Relaxed surfaces of VW (Cmmm)

Miller indices refer to the conventional cell with roughly a = 3.1 Å, b = 4.4 Å, c = 4.3 Å. A slab's termination, or an adsorbate's site, needn't be the most stable one. Unless it was free, the lattice is the bulk crystal's, which may come from another functional.

A (001) slab (2 V and 2 W atoms), relaxed in RPBE with the first 2 atoms held:
4
Lattice="2.7247 0 0 -0.9464 2.5551 0 0 0 21.2309" pbc="T T F"
W 0.889 1.278 6.213
V 0 0 8.284
W 0.889 1.278 10.478
V 0 0 12.548

A (001) slab with CO added as an adsorbate (1 C, 1 O, 8 V and 8 W atoms), relaxed in RPBE with the first 8 atoms held:
18
Lattice="5.4494 0 0 -1.8927 5.1102 0 0 0 21.2309" pbc="T T F"
W 0.889 1.278 6.213
W 3.614 1.278 6.213
W -0.057 3.833 6.213
W 2.668 3.833 6.213
V 0 0 8.284
V 2.725 0 8.284
V -0.946 2.555 8.284
V 1.778 2.555 8.284
W 0.883 1.289 10.494
W 3.612 1.279 10.46
W -0.066 3.839 10.456
W 2.655 3.834 10.493
V 2.714 0.031 12.581
V 5.442 0.004 12.637
V 1.742 2.581 12.58
V 4.471 2.555 12.581
C -0.647 4.244 13.783
O 0.45 3.484 13.959

A (001) slab with CO added as an adsorbate (1 C, 1 O, 8 V and 8 W atoms), relaxed in RPBE with the first 8 atoms held:
18
Lattice="5.4494 0 0 -1.8927 5.1102 0 0 0 21.2309" pbc="T T F"
W 0.889 1.278 6.213
W 3.614 1.278 6.213
W -0.057 3.833 6.213
W 2.668 3.833 6.213
V 0 0 8.284
V 2.725 0 8.284
V -0.946 2.555 8.284
V 1.778 2.555 8.284
W 2.678 3.83 10.443
W 0.884 1.276 10.463
W 3.613 1.271 10.493
W -0.041 3.834 10.498
V 5.427 0.04 12.535
V -0.906 2.549 12.633
V 1.83 2.582 12.581
V 0.91 5.065 12.606
C 2.998 3.478 13.786
O -1.278 3.974 14.172
